Relaxed crystal structures

Rb3(SO4)F (P-43m), relaxed in r2SCAN:
{"group": "P-43m", "cell": {"a": 5.635}, "sites": [["Rb", "3c", 0, 0.5, 0.5], ["S", "1a", 0, 0, 0], ["O", "4e", 0.1523, 0.1523, 0.1523], ["F", "1b", 0.5, 0.5, 0.5]]}

RbLaO2 (R-3m), relaxed in r2SCAN:
{"group": "R-3m", "cell": {"a": 3.738, "c": 19.608}, "sites": [["Rb", "3a", 0, 0, 0], ["La", "3b", 0, 0, 0.5], ["O", "6c", 0, 0, 0.2275]]}

Rb2Ba3O3F2 (I4/mmm), relaxed in r2SCAN:
{"group": "I4/mmm", "cell": {"a": 3.919, "c": 28.161}, "sites": [["Ba", "2a", 0, 0, 0], ["O", "2b", 0, 0, 0.5], ["O", "4e", 0, 0, 0.0961], ["Ba", "4e", 0, 0, 0.4024], ["Rb", "4e", 0, 0, 0.1999], ["F", "4e", 0, 0, 0.3031]]}

Rb2HgO2 (I4/mmm), relaxed in r2SCAN:
{"group": "I4/mmm", "cell": {"a": 4.134, "c": 14.252}, "sites": [["Hg", "2a", 0, 0, 0], ["O", "4e", 0, 0, 0.138], ["Rb", "4e", 0, 0, 0.3329]]}

Rb3La2AuO4 (R-3m), relaxed in r2SCAN:
{"group": "R-3m", "cell": {"a": 3.773, "c": 53.992}, "sites": [["Au", "3a", 0, 0, 0], ["Rb", "3b", 0, 0, 0.5], ["Rb", "6c", 0, 0, 0.287], ["La", "6c", 0, 0, 0.1065], ["O", "6c", 0, 0, 0.418], ["O", "6c", 0, 0, 0.205]]}

Rb3TlLa2O4 (R-3m), no spin, relaxed in r2SCAN:
{"group": "R-3m", "cell": {"a": 3.749, "c": 58.231}, "sites": [["Tl", "3a", 0, 0, 0], ["Rb", "3b", 0, 0, 0.5], ["Rb", "6c", 0, 0, 0.2787], ["La", "6c", 0, 0, 0.1106], ["O", "6c", 0, 0, 0.4236], ["O", "6c", 0, 0, 0.2023]]}

RbBaAuO2 (Cmcm), relaxed in r2SCAN:
{"group": "Cmcm", "cell": {"a": 5.657, "b": 13.538, "c": 5.683}, "sites": [["Au", "4c", 0, 0.2633, 0.25], ["O", "4c", 0, 0.4144, 0.25], ["O", "4c", 0, 0.1168, 0.25], ["Ba", "4c", 0, 0.6007, 0.25], ["Rb", "4c", 0, 0.9088, 0.25]]}

RbAlO2 (Fd-3m), relaxed in r2SCAN:
{"group": "Fd-3m", "origin": 2, "cell": {"a": 8.024}, "sites": [["Al", "8a", 0.125, 0.125, 0.125], ["Rb", "8b", 0.375, 0.375, 0.375], ["O", "16c", 0, 0, 0]]}

RbBaCuO2 (Cmcm), no spin, relaxed in r2SCAN:
{"group": "Cmcm", "cell": {"a": 5.649, "b": 12.904, "c": 5.669}, "sites": [["Cu", "4c", 0, 0.2673, 0.25], ["O", "4c", 0, 0.4086, 0.25], ["O", "4c", 0, 0.1302, 0.25], ["Ba", "4c", 0, 0.6054, 0.25], ["Rb", "4c", 0, 0.9096, 0.25]]}

RbBaAuO2 (Cmmm), relaxed in r2SCAN:
{"group": "Cmmm", "cell": {"a": 5.739, "b": 13.444, "c": 5.608}, "sites": [["Au", "2a", 0, 0, 0], ["Au", "2c", 0.5, 0, 0.5], ["O", "4i", 0, 0.1513, 0], ["Ba", "4i", 0, 0.3429, 0], ["O", "4j", 0, 0.3511, 0.5], ["Rb", "4j", 0, 0.1473, 0.5]]}
